Relaxed structures from a DFT study of interstitial N at the Σ5 (210)[001] symmetric tilt grain boundary in L12 Al3Sc

They can include metastable forms and reference structures, such as a clean host or a free molecule. Learned potentials proposed many of the starting structures, and made any amorphous part.

A periodic cell (Al126NSc42), relaxed in r2SCAN with the first 24 atoms held:
169
Lattice="12.2598 0 0 0 9.1379 0 0 0 26.415" pbc="T T T"
Al 2.043 1.541 0.216
Al 6.13 1.541 0.216
Al 10.217 1.541 0.216
Sc 0 8.482 0.871
Sc 4.087 8.482 0.871
Sc 8.173 8.482 0.871
Al 2.043 4.019 1.262
Al 6.13 4.019 1.262
Al 10.217 4.019 1.262
Al 0 2.273 1.929
Al 4.087 2.273 1.929
Al 8.173 2.273 1.929
Al 0 6.841 24.487
Al 4.087 6.841 24.487
Al 8.173 6.841 24.487
Al 2.043 8.588 25.153
Al 6.13 8.588 25.153
Al 10.217 8.588 25.153
Sc 0 3.913 25.544
Sc 4.087 3.913 25.544
Sc 8.173 3.913 25.544
Al 2.043 6.11 26.199
Al 6.13 6.11 26.199
Al 10.217 6.11 26.199
Al 2.043 6.921 2.252
Al 6.131 6.92 2.251
Al 10.22 6.92 2.252
Al 2.044 0.457 2.855
Al 6.13 0.457 2.854
Al 10.217 0.456 2.856
Sc 0.001 5.023 2.971
Sc 4.087 5.024 2.968
Sc 8.173 5.023 2.968
Al -0.001 7.789 3.823
Al 4.085 7.788 3.821
Al 8.175 7.788 3.821
Al 2.042 3.192 3.874
Al 6.129 3.192 3.874
Al 10.215 3.192 3.874
Sc -0.001 1.377 4.738
Sc 4.086 1.377 4.733
Sc 8.172 1.377 4.733
Al 2.044 5.92 4.804
Al 6.13 5.918 4.805
Al 10.216 5.919 4.804
Al 2.045 8.675 5.64
Al 6.129 8.674 5.635
Al 10.212 8.675 5.64
Al -0.001 4.103 5.693
Al 4.089 4.101 5.694
Al 8.169 4.101 5.695
Al 2.048 2.269 6.587
Al 6.13 2.272 6.585
Al 10.21 2.27 6.588
Sc 0 6.844 6.6
Sc 4.087 6.838 6.597
Sc 8.171 6.838 6.597
Al -0.001 0.444 7.486
Al 4.092 0.443 7.48
Al 8.169 0.443 7.48
Al 2.048 5.007 7.543
Al 6.131 5.008 7.545
Al 10.212 5.008 7.544
Sc -0.001 3.171 8.417
Sc 4.101 3.165 8.436
Sc 8.159 3.166 8.437
Al 2.05 7.76 8.387
Al 6.129 7.763 8.386
Al 10.208 7.761 8.386
Al 2.058 1.355 9.292
Al 6.13 1.363 9.314
Al 10.201 1.356 9.293
Al -0.001 5.88 9.387
Al 4.085 5.893 9.378
Al 8.172 5.893 9.378
Sc 12.258 8.639 10.206
Sc 4.102 8.669 10.207
Sc 8.155 8.669 10.207
Al 2.066 4.091 10.288
Al 6.13 4.085 10.332
Al 10.192 4.091 10.289
Al 2.047 6.775 10.966
Al 6.128 6.754 10.967
Al 10.207 6.775 10.965
Al 12.257 2.207 11.106
Al 4.061 2.285 11.255
Al 8.198 2.285 11.255
Al 2.077 0.511 11.881
Al 10.181 0.51 11.88
Al 6.13 0.558 11.923
Sc 4.06 5.164 12.334
Sc 8.2 5.167 12.335
Sc 12.258 5.163 12.413
N 12.258 2.993 12.834
Al 1.931 3.034 13.014
Al 6.129 3.028 12.974
Al 10.324 3.033 13.014
Al 2.036 7.632 13.443
Al 6.13 7.629 13.426
Al 10.227 7.632 13.443
Sc -0.001 0.926 13.939
Sc 4.071 0.735 14.045
Sc 8.19 0.734 14.048
Al 6.13 5.146 14.46
Al 2.063 5.178 14.506
Al 10.198 5.176 14.507
Al 0 6.901 15.147
Al 4.089 6.906 15.133
Al 8.17 6.906 15.134
Al 2.066 2.262 15.511
Al 6.131 2.261 15.461
Al 10.194 2.263 15.511
Al 2.031 8.72 16.064
Al 6.132 8.724 16.066
Al 10.234 8.72 16.062
Sc -0.001 4.157 16.23
Sc 4.096 4.161 16.211
Sc 8.163 4.161 16.212
Al 0.001 1.373 17.025
Al 4.092 1.377 17.039
Al 8.167 1.378 17.04
Al 2.05 5.98 17.113
Al 6.131 5.982 17.093
Al 10.212 5.981 17.113
Al 6.13 3.244 18.031
Al 2.052 3.25 18.045
Al 10.208 3.251 18.046
Sc 0 7.781 17.972
Sc 4.089 7.787 17.961
Sc 8.171 7.788 17.96
Al 2.044 0.485 18.861
Al 6.13 0.48 18.867
Al 10.216 0.486 18.862
Al 0 5.061 18.938
Al 4.087 5.059 18.93
Al 8.171 5.06 18.931
Sc 0 2.313 19.818
Sc 4.09 2.309 19.821
Sc 8.169 2.31 19.821
Al 2.045 6.882 19.823
Al 6.13 6.88 19.82
Al 10.213 6.884 19.823
Al 0 8.706 20.716
Al 4.087 8.704 20.716
Al 8.174 8.704 20.716
Al 2.045 4.138 20.779
Al 6.129 4.138 20.776
Al 10.214 4.138 20.78
Al 2.044 1.375 21.61
Al 6.13 1.374 21.611
Al 10.215 1.376 21.61
Sc -0.001 5.974 21.68
Sc 4.086 5.973 21.679
Sc 8.172 5.974 21.679
Al 2.042 7.786 22.536
Al 6.129 7.784 22.536
Al 10.214 7.786 22.537
Al 0 3.239 22.594
Al 4.086 3.238 22.593
Al 8.173 3.238 22.593
Sc 0 0.468 23.449
Sc 4.088 0.467 23.451
Sc 8.171 0.468 23.451
Al 2.041 5.037 23.557
Al 6.127 5.038 23.558
Al 10.213 5.039 23.558
Al 2.042 2.365 24.165
Al 6.129 2.366 24.166
Al 10.216 2.365 24.164

A slab (Al126NSc42), relaxed in r2SCAN with the first 24 atoms held:
169
Lattice="12.2598 0 0 0 9.1379 0 0 0 38.92" pbc="T T F"
Al 0.001 6.84 17.536
Al 4.088 6.84 17.536
Al 8.174 6.84 17.536
Al 2.044 8.568 18.208
Al 6.131 8.568 18.208
Al 10.217 8.568 18.208
Sc 0.001 3.914 18.576
Sc 4.088 3.914 18.576
Sc 8.174 3.914 18.576
Al 2.044 6.105 19.265
Al 6.131 6.105 19.265
Al 10.217 6.105 19.265
Al 2.044 1.536 19.653
Al 6.131 1.536 19.653
Al 10.217 1.536 19.653
Sc 0.001 8.483 20.342
Sc 4.088 8.483 20.342
Sc 8.174 8.483 20.342
Al 2.044 3.999 20.71
Al 6.131 3.999 20.71
Al 10.217 3.999 20.71
Al 0.001 2.271 21.382
Al 4.088 2.271 21.382
Al 8.174 2.271 21.382
Al 1.988 7.664 6.476
Al 6.179 7.661 6.474
Al 10.21 7.738 6.505
Sc 4.087 0.375 7.261
Sc 0.044 0.474 7.293
Sc 8.121 0.475 7.293
Al 2.031 5.149 7.451
Al 6.137 5.149 7.452
Al 10.213 5.121 7.479
Al 2.126 2.38 8.12
Al 6.044 2.38 8.118
Al 4.085 6.771 8.114
Al 8.183 6.809 8.138
Al 12.244 6.809 8.137
N 4.085 2.2 8.287
Al 10.214 2.298 8.256
Al 2.022 8.61 9.139
Al 6.147 8.609 9.139
Al 10.212 8.658 9.128
Sc 0.033 4.096 9.201
Sc 8.135 4.096 9.203
Sc 4.086 4.14 9.276
Al 4.084 1.331 10.059
Al 0.013 1.362 10.057
Al 8.155 1.362 10.058
Al 2.022 5.971 10.123
Al 6.146 5.972 10.123
Al 10.213 5.954 10.113
Al 2.021 3.2 11.028
Al 6.149 3.199 11.028
Al 10.214 3.189 10.998
Sc 4.084 7.779 11.016
Sc 8.183 7.788 11.037
Sc 12.244 7.79 11.036
Al 2.028 0.473 11.897
Al 6.141 0.473 11.9
Al 10.214 0.484 11.899
Al 8.174 5.039 11.94
Al 12.253 5.039 11.939
Al 4.083 5.065 11.98
Sc 4.084 2.307 12.809
Sc 8.173 2.295 12.838
Sc 12.256 2.295 12.838
Al 2.039 6.869 12.861
Al 6.129 6.868 12.861
Al 10.214 6.859 12.86
Al 2.043 4.13 13.797
Al 6.127 4.129 13.798
Al 10.215 4.126 13.794
Al 4.084 8.707 13.754
Al 8.174 8.696 13.775
Al 12.254 8.696 13.775
Al 2.042 1.372 14.64
Al 6.127 1.372 14.64
Al 10.214 1.368 14.645
Sc 4.084 5.974 14.727
Sc 8.172 5.963 14.716
Sc 12.256 5.962 14.716
Al 0.001 3.233 15.618
Al 4.086 3.235 15.614
Al 8.171 3.233 15.619
Al 2.036 7.784 15.586
Al 6.132 7.784 15.586
Al 10.214 7.78 15.59
Sc 0 0.47 16.51
Sc 4.087 0.467 16.501
Sc 8.173 0.469 16.511
Al 2.042 5.038 16.596
Al 6.13 5.038 16.596
Al 10.215 5.037 16.596
Al 2.046 2.37 17.19
Al 6.128 2.37 17.19
Al 10.217 2.372 17.191
Al 2.043 6.939 21.726
Al 6.13 6.939 21.726
Al 10.217 6.939 21.726
Al 2.042 0.469 22.322
Al 6.13 0.468 22.322
Al 10.216 0.468 22.322
Sc 0 5.037 22.411
Sc 4.087 5.036 22.412
Sc 8.173 5.036 22.411
Al 2.041 3.213 23.332
Al 6.127 3.213 23.332
Al 10.214 3.212 23.332
Al -0.001 7.802 23.299
Al 4.086 7.801 23.3
Al 8.173 7.802 23.3
Sc 4.084 1.396 24.197
Sc 8.171 1.396 24.198
Sc 12.258 1.396 24.198
Al 2.04 5.94 24.273
Al 6.127 5.94 24.274
Al 10.213 5.94 24.274
Al 2.041 8.699 25.119
Al 6.128 8.698 25.119
Al 10.214 8.699 25.12
Al 4.084 4.128 25.153
Al 8.17 4.128 25.153
Al 12.257 4.128 25.153
Al 2.041 2.298 26.059
Al 6.128 2.298 26.06
Al 10.214 2.298 26.06
Sc 4.084 6.869 26.08
Sc 8.171 6.869 26.08
Sc 12.257 6.869 26.08
Al 4.083 0.479 26.966
Al 8.17 0.479 26.967
Al 12.256 0.479 26.967
Al 2.041 5.047 27.013
Al 6.127 5.047 27.013
Al 10.214 5.047 27.012
Sc 4.083 3.221 27.901
Sc 8.17 3.221 27.901
Sc 12.256 3.221 27.9
Al 2.04 7.769 27.904
Al 6.127 7.769 27.904
Al 10.214 7.769 27.904
Al 2.039 1.398 28.791
Al 6.126 1.398 28.791
Al 10.213 1.398 28.792
Al 4.083 5.949 28.881
Al 8.17 5.949 28.882
Al 12.257 5.949 28.881
Sc 4.083 8.7 29.68
Sc 8.169 8.7 29.68
Sc 12.256 8.7 29.68
Al 2.04 4.09 29.799
Al 6.126 4.09 29.799
Al 10.213 4.09 29.799
Al 2.041 6.88 30.651
Al 6.128 6.88 30.651
Al 10.214 6.88 30.651
Al 4.082 2.244 30.807
Al 8.169 2.244 30.807
Al 12.255 2.244 30.807
Al 2.037 0.566 31.439
Al 6.124 0.566 31.439
Al 10.211 0.566 31.44
Sc 4.082 5.034 31.646
Sc 8.169 5.034 31.646
Sc 12.256 5.034 31.646
Al 2.038 3.152 32.427
Al 6.125 3.152 32.427
Al 10.211 3.153 32.427

A slab (Al126NSc42), relaxed in r2SCAN with the first 24 atoms held:
169
Lattice="12.2598 0 0 0 9.1379 0 0 0 38.92" pbc="T T F"
Al 0.001 6.84 17.536
Al 4.088 6.84 17.536
Al 8.174 6.84 17.536
Al 2.044 8.568 18.208
Al 6.131 8.568 18.208
Al 10.217 8.568 18.208
Sc 0.001 3.914 18.576
Sc 4.088 3.914 18.576
Sc 8.174 3.914 18.576
Al 2.044 6.105 19.265
Al 6.131 6.105 19.265
Al 10.217 6.105 19.265
Al 2.044 1.536 19.653
Al 6.131 1.536 19.653
Al 10.217 1.536 19.653
Sc 0.001 8.483 20.342
Sc 4.088 8.483 20.342
Sc 8.174 8.483 20.342
Al 2.044 3.999 20.71
Al 6.131 3.999 20.71
Al 10.217 3.999 20.71
Al 0.001 2.271 21.382
Al 4.088 2.271 21.382
Al 8.174 2.271 21.382
Al 1.893 7.631 6.406
Al 10.355 7.639 6.414
Al 6.126 7.703 6.505
N 12.254 7.773 6.531
Sc 4.03 0.409 7.27
Sc 8.221 0.41 7.272
Sc 12.256 0.52 7.332
Al 2.08 5.063 7.474
Al 6.123 5.108 7.478
Al 10.17 5.064 7.478
Al 4.096 6.783 8.142
Al 8.154 6.782 8.142
Al 6.128 2.274 8.24
Al 12.256 6.726 8.164
Al 2.086 2.319 8.276
Al 10.171 2.32 8.279
Al 6.127 8.662 9.123
Sc 12.257 4.109 9.226
Al 2.061 8.667 9.162
Al 10.195 8.668 9.162
Sc 4.103 4.123 9.252
Sc 8.151 4.123 9.252
Al 4.102 1.366 10.038
Al 8.153 1.367 10.04
Al 12.257 1.398 10.084
Al 2.049 5.959 10.105
Al 6.126 5.969 10.114
Al 10.205 5.959 10.107
Al 2.046 3.202 11.02
Al 6.128 3.193 11.021
Al 10.208 3.202 11.021
Sc 4.087 7.782 11.022
Sc 8.166 7.783 11.02
Sc 12.256 7.792 10.988
Al 2.042 0.476 11.91
Al 6.128 0.469 11.915
Al 10.214 0.477 11.909
Al 12.258 5.054 11.939
Al 4.086 5.043 11.959
Al 8.168 5.043 11.96
Sc 4.087 2.298 12.844
Sc 8.169 2.298 12.845
Sc 12.258 2.312 12.851
Al 2.038 6.864 12.851
Al 6.128 6.866 12.86
Al 10.216 6.864 12.85
Al 2.044 4.129 13.8
Al 6.128 4.126 13.807
Al 10.213 4.129 13.801
Al 4.085 8.695 13.767
Al 8.171 8.695 13.766
Al 12.257 8.698 13.753
Al 2.043 1.37 14.646
Al 6.129 1.368 14.648
Al 10.213 1.37 14.646
Sc 4.083 5.965 14.719
Sc 8.173 5.965 14.719
Sc 12.258 5.965 14.717
Al -0.001 3.236 15.621
Al 4.086 3.233 15.623
Al 8.173 3.233 15.623
Al 2.041 7.78 15.584
Al 6.127 7.779 15.588
Al 10.214 7.78 15.584
Sc 0 0.466 16.498
Sc 4.087 0.466 16.506
Sc 8.173 0.466 16.507
Al 2.042 5.038 16.598
Al 6.129 5.037 16.598
Al 10.216 5.037 16.597
Al 2.042 2.369 17.193
Al 6.13 2.37 17.193
Al 10.218 2.369 17.193
Al 2.043 6.939 21.726
Al 6.13 6.938 21.726
Al 10.217 6.939 21.726
Al 2.043 0.469 22.322
Al 6.129 0.468 22.322
Al 10.215 0.469 22.322
Sc 0 5.036 22.411
Sc 4.086 5.036 22.412
Sc 8.173 5.036 22.412
Al 2.041 3.212 23.332
Al 6.127 3.212 23.332
Al 10.214 3.212 23.332
Al -0.001 7.801 23.299
Al 4.086 7.801 23.3
Al 8.172 7.801 23.3
Sc 4.085 1.396 24.198
Sc 8.171 1.396 24.198
Sc 12.258 1.396 24.197
Al 2.04 5.939 24.274
Al 6.127 5.939 24.274
Al 10.214 5.939 24.274
Al 2.041 8.698 25.119
Al 6.128 8.698 25.12
Al 10.214 8.698 25.119
Al 4.084 4.127 25.153
Al 8.17 4.127 25.153
Al 12.257 4.127 25.153
Al 2.041 2.298 26.059
Al 6.128 2.298 26.06
Al 10.214 2.298 26.059
Sc 4.084 6.869 26.08
Sc 8.171 6.869 26.08
Sc 12.257 6.869 26.08
Al 4.083 0.478 26.967
Al 8.17 0.478 26.967
Al 12.256 0.478 26.966
Al 2.041 5.047 27.012
Al 6.127 5.047 27.013
Al 10.214 5.047 27.012
Sc 4.083 3.221 27.901
Sc 8.17 3.221 27.901
Sc 12.256 3.221 27.901
Al 2.04 7.769 27.904
Al 6.127 7.769 27.904
Al 10.213 7.769 27.904
Al 2.039 1.398 28.791
Al 6.126 1.398 28.792
Al 10.213 1.398 28.791
Al 4.083 5.948 28.881
Al 8.17 5.948 28.881
Al 12.257 5.948 28.881
Sc 4.083 8.7 29.68
Sc 8.169 8.7 29.68
Sc 12.256 8.7 29.68
Al 2.04 4.09 29.799
Al 6.126 4.09 29.799
Al 10.213 4.09 29.799
Al 2.041 6.88 30.651
Al 6.128 6.88 30.651
Al 10.214 6.88 30.651
Al 4.082 2.243 30.807
Al 8.169 2.243 30.807
Al 12.255 2.243 30.807
Al 2.037 0.565 31.44
Al 6.124 0.565 31.44
Al 10.211 0.565 31.439
Sc 4.082 5.034 31.646
Sc 8.169 5.034 31.646
Sc 12.256 5.034 31.646
Al 2.038 3.152 32.427
Al 6.124 3.152 32.427
Al 10.211 3.152 32.427

A slab (Al126NSc42), relaxed in r2SCAN with the first 24 atoms held:
169
Lattice="12.2598 0 0 0 9.1379 0 0 0 38.92" pbc="T T F"
Al 0.001 6.84 17.536
Al 4.088 6.84 17.536
Al 8.174 6.84 17.536
Al 2.044 8.568 18.208
Al 6.131 8.568 18.208
Al 10.217 8.568 18.208
Sc 0.001 3.914 18.576
Sc 4.088 3.914 18.576
Sc 8.174 3.914 18.576
Al 2.044 6.105 19.265
Al 6.131 6.105 19.265
Al 10.217 6.105 19.265
Al 2.044 1.536 19.653
Al 6.131 1.536 19.653
Al 10.217 1.536 19.653
Sc 0.001 8.483 20.342
Sc 4.088 8.483 20.342
Sc 8.174 8.483 20.342
Al 2.044 3.999 20.71
Al 6.131 3.999 20.71
Al 10.217 3.999 20.71
Al 0.001 2.271 21.382
Al 4.088 2.271 21.382
Al 8.174 2.271 21.382
Al 2.038 7.721 6.491
Al 6.125 7.721 6.491
Al 10.211 7.721 6.491
Sc 4.082 0.465 7.272
Sc 8.169 0.465 7.272
Sc 12.256 0.465 7.272
Al 2.037 5.134 7.479
Al 6.124 5.134 7.479
Al 10.21 5.134 7.479
Al 4.082 6.812 8.111
Al 8.169 6.812 8.111
Al 12.255 6.812 8.111
Al 2.041 2.311 8.267
Al 6.128 2.311 8.267
Al 10.214 2.311 8.267
Al 2.04 8.659 9.119
Al 6.126 8.659 9.119
Al 10.213 8.659 9.119
Sc 4.083 4.131 9.238
Sc 8.169 4.131 9.238
Sc 12.256 4.131 9.238
Al 4.083 1.379 10.037
Al 8.17 1.379 10.037
Al 12.257 1.379 10.037
Al 2.039 5.967 10.127
Al 6.126 5.967 10.127
Al 10.212 5.967 10.127
Al 2.04 3.2 11.014
Al 6.127 3.2 11.014
Al 10.213 3.2 11.014
Sc 4.083 7.79 11.017
Sc 8.17 7.79 11.017
Sc 12.256 7.79 11.017
Al 2.041 0.477 11.905
Al 6.127 0.478 11.905
Al 10.214 0.478 11.905
Al 4.083 5.047 11.951
Al 8.17 5.047 11.951
Al 12.256 5.047 11.951
Sc 4.084 2.3 12.838
Sc 8.171 2.3 12.838
Sc 12.257 2.3 12.838
Al 2.041 6.867 12.858
Al 6.128 6.867 12.858
Al 10.214 6.867 12.858
Al 2.041 4.129 13.799
Al 6.128 4.129 13.798
Al 10.214 4.129 13.799
Al 4.084 8.696 13.765
Al 8.17 8.696 13.765
Al 12.257 8.696 13.765
Al 2.04 1.37 14.644
Al 6.127 1.37 14.644
Al 10.213 1.37 14.644
Sc 4.084 5.965 14.72
Sc 8.171 5.965 14.72
Sc 12.258 5.965 14.721
Al -0.001 3.232 15.619
Al 4.086 3.232 15.619
Al 8.172 3.232 15.618
Al 2.041 7.781 15.587
Al 6.127 7.781 15.586
Al 10.214 7.781 15.586
Sc 0 0.467 16.506
Sc 4.086 0.467 16.506
Sc 8.173 0.468 16.506
Al 2.042 5.038 16.596
Al 6.129 5.037 16.596
Al 10.215 5.037 16.596
Al 2.044 2.37 17.192
Al 6.13 2.37 17.192
Al 10.216 2.37 17.192
Al 2.043 6.941 21.725
Al 6.131 6.94 21.727
Al 10.215 6.941 21.726
Al 2.042 0.47 22.319
Al 6.131 0.469 22.323
Al 10.214 0.469 22.323
Sc 4.088 5.038 22.413
Sc 8.173 5.037 22.409
Sc 12.258 5.038 22.413
Al 2.041 3.211 23.331
Al 6.13 3.213 23.333
Al 10.212 3.213 23.334
Al 4.089 7.803 23.296
Al 8.172 7.802 23.304
Al 12.256 7.803 23.296
Sc 4.088 1.395 24.2
Sc 8.171 1.399 24.199
Sc 12.254 1.395 24.199
Al 2.041 5.943 24.27
Al 6.132 5.941 24.275
Al 10.21 5.94 24.275
Al 4.088 4.13 25.149
Al 12.254 4.13 25.15
Al 2.041 8.697 25.106
Al 6.133 8.698 25.124
Al 10.208 8.698 25.124
Al 8.171 4.127 25.159
Al 2.041 2.295 26.049
Al 6.137 2.298 26.063
Al 10.205 2.298 26.064
Sc 4.089 6.873 26.07
Sc 8.171 6.861 26.099
Sc 12.253 6.873 26.07
Al 4.091 0.475 26.961
Al 8.171 0.476 26.978
Al 12.249 0.476 26.96
Al 2.042 5.045 27.01
Al 6.128 5.05 27.028
Al 10.215 5.049 27.028
Sc 4.094 3.214 27.871
Sc 8.17 3.223 27.915
Sc 12.246 3.214 27.874
Al 2.041 7.778 27.879
Al 6.133 7.766 27.92
Al 10.209 7.765 27.919
Al 2.041 1.403 28.807
Al 6.131 1.403 28.799
Al 10.21 1.405 28.799
Al 4.098 5.929 28.897
Al 8.17 5.948 28.92
Al 12.244 5.93 28.898
Al 2.042 4.071 29.693
Sc 4.086 8.706 29.662
Sc 8.172 8.716 29.715
Sc 12.253 8.706 29.663
Al 6.097 4.105 29.855
Al 10.244 4.104 29.855
Al 2.042 6.905 30.49
Al 6.102 6.871 30.685
Al 10.243 6.867 30.683
Al 4.086 2.247 30.754
Al 12.255 2.246 30.756
Al 8.17 2.26 30.843
Al 2.036 0.444 31.526
Al 6.087 0.578 31.459
Al 10.248 0.58 31.461
Sc 8.17 5.042 31.687
Sc 0.349 5.007 31.879
Sc 3.733 5.008 31.881
Al 2.041 2.823 32.465
Al 6.106 3.162 32.462
Al 10.232 3.163 32.462
N 2.041 4.597 32.898

A slab (Al126NSc42), relaxed in r2SCAN with the first 24 atoms held:
169
Lattice="12.2598 0 0 0 9.1379 0 0 0 38.92" pbc="T T F"
Al 0.001 6.84 17.536
Al 4.088 6.84 17.536
Al 8.174 6.84 17.536
Al 2.044 8.568 18.208
Al 6.131 8.568 18.208
Al 10.217 8.568 18.208
Sc 0.001 3.914 18.576
Sc 4.088 3.914 18.576
Sc 8.174 3.914 18.576
Al 2.044 6.105 19.265
Al 6.131 6.105 19.265
Al 10.217 6.105 19.265
Al 2.044 1.536 19.653
Al 6.131 1.536 19.653
Al 10.217 1.536 19.653
Sc 0.001 8.483 20.342
Sc 4.088 8.483 20.342
Sc 8.174 8.483 20.342
Al 2.044 3.999 20.71
Al 6.131 3.999 20.71
Al 10.217 3.999 20.71
Al 0.001 2.271 21.382
Al 4.088 2.271 21.382
Al 8.174 2.271 21.382
Al 2.038 7.721 6.492
Al 6.124 7.721 6.492
Al 10.211 7.721 6.492
Sc 4.082 0.465 7.273
Sc 8.169 0.465 7.273
Sc 12.256 0.465 7.273
Al 2.037 5.134 7.479
Al 6.124 5.134 7.479
Al 10.211 5.134 7.479
Al 4.082 6.812 8.111
Al 8.169 6.812 8.111
Al 12.255 6.812 8.111
Al 2.041 2.311 8.267
Al 6.128 2.311 8.268
Al 10.214 2.311 8.267
Al 2.04 8.659 9.119
Al 6.126 8.659 9.119
Al 10.213 8.659 9.119
Sc 4.083 4.131 9.239
Sc 8.169 4.131 9.239
Sc 12.256 4.131 9.239
Al 4.083 1.38 10.037
Al 8.17 1.38 10.037
Al 12.257 1.38 10.037
Al 2.039 5.967 10.127
Al 6.126 5.967 10.127
Al 10.212 5.967 10.127
Al 2.04 3.2 11.014
Al 6.127 3.2 11.014
Al 10.213 3.2 11.014
Sc 4.083 7.79 11.018
Sc 8.169 7.79 11.018
Sc 12.256 7.79 11.018
Al 2.041 0.478 11.906
Al 6.127 0.478 11.906
Al 10.214 0.478 11.906
Al 4.083 5.047 11.952
Al 8.17 5.047 11.952
Al 12.256 5.047 11.952
Sc 4.084 2.3 12.839
Sc 8.17 2.3 12.839
Sc 12.257 2.3 12.838
Al 2.041 6.867 12.859
Al 6.128 6.867 12.859
Al 10.214 6.867 12.859
Al 2.041 4.13 13.799
Al 6.128 4.129 13.799
Al 10.214 4.13 13.799
Al 4.083 8.696 13.765
Al 8.17 8.696 13.765
Al 12.257 8.697 13.765
Al 2.04 1.371 14.645
Al 6.127 1.37 14.645
Al 10.213 1.371 14.645
Sc 4.084 5.965 14.72
Sc 8.171 5.965 14.72
Sc 12.258 5.965 14.721
Al -0.001 3.233 15.619
Al 4.085 3.232 15.619
Al 8.173 3.233 15.619
Al 2.041 7.782 15.586
Al 6.127 7.782 15.587
Al 10.214 7.782 15.586
Sc 0 0.467 16.506
Sc 4.086 0.467 16.507
Sc 8.173 0.468 16.507
Al 2.042 5.037 16.596
Al 6.129 5.037 16.597
Al 10.215 5.037 16.596
Al 2.043 2.37 17.192
Al 6.13 2.37 17.192
Al 10.217 2.37 17.192
Al 2.045 6.939 21.726
Al 6.13 6.942 21.727
Al 10.216 6.939 21.726
Al 2.045 0.468 22.321
Al 6.129 0.471 22.322
Al 10.213 0.468 22.321
Sc 0 5.035 22.412
Sc 4.088 5.039 22.409
Sc 8.172 5.039 22.409
Al 2.046 3.213 23.331
Al 6.128 3.212 23.333
Al 10.21 3.213 23.332
Al -0.001 7.8 23.298
Al 4.086 7.803 23.299
Al 8.172 7.803 23.299
Sc 4.087 1.394 24.205
Sc 8.17 1.394 24.204
Sc 12.258 1.401 24.185
Al 2.042 5.94 24.273
Al 6.128 5.941 24.273
Al 10.214 5.939 24.273
Al 2.042 8.696 25.116
Al 6.128 8.703 25.134
Al 10.214 8.696 25.116
Al 4.086 4.128 25.151
Al 8.169 4.128 25.152
Al 12.258 4.126 25.153
Al 2.045 2.298 26.059
Al 6.128 2.296 26.065
Al 10.211 2.298 26.059
Sc 4.092 6.869 26.078
Sc 8.164 6.869 26.078
Sc 12.257 6.871 26.078
Al 12.257 0.48 26.928
Al 4.088 0.478 26.985
Al 8.166 0.478 26.985
Al 2.044 5.046 27.011
Al 10.211 5.046 27.012
Al 6.128 5.053 27.014
Sc 4.094 3.229 27.9
Sc 8.161 3.228 27.901
Sc 12.257 3.204 27.897
Al 2.055 7.769 27.886
Al 6.128 7.787 27.935
Al 10.2 7.768 27.886
Al 2.055 1.419 28.779
Al 6.127 1.395 28.807
Al 10.2 1.419 28.779
Al 12.257 5.93 28.866
Al 4.088 5.97 28.877
Al 8.167 5.969 28.878
Sc 12.257 8.705 29.648
Sc 4.021 8.722 29.743
Sc 8.234 8.721 29.744
Al 2.054 4.1 29.8
Al 6.128 4.09 29.812
Al 10.201 4.099 29.801
Al 2.044 6.845 30.604
Al 10.211 6.845 30.607
Al 6.127 6.927 30.656
Al 4.07 2.292 30.821
Al 8.183 2.291 30.824
Al 12.257 2.399 30.784
Al 6.127 0.595 31.448
N 12.257 0.616 31.478
Al 1.867 0.543 31.582
Al 10.388 0.543 31.583
Sc 4.099 5.08 31.641
Sc 8.155 5.08 31.641
Sc 12.257 5.074 31.663
Al 2.081 3.248 32.439
Al 6.125 3.195 32.434
Al 10.172 3.246 32.441
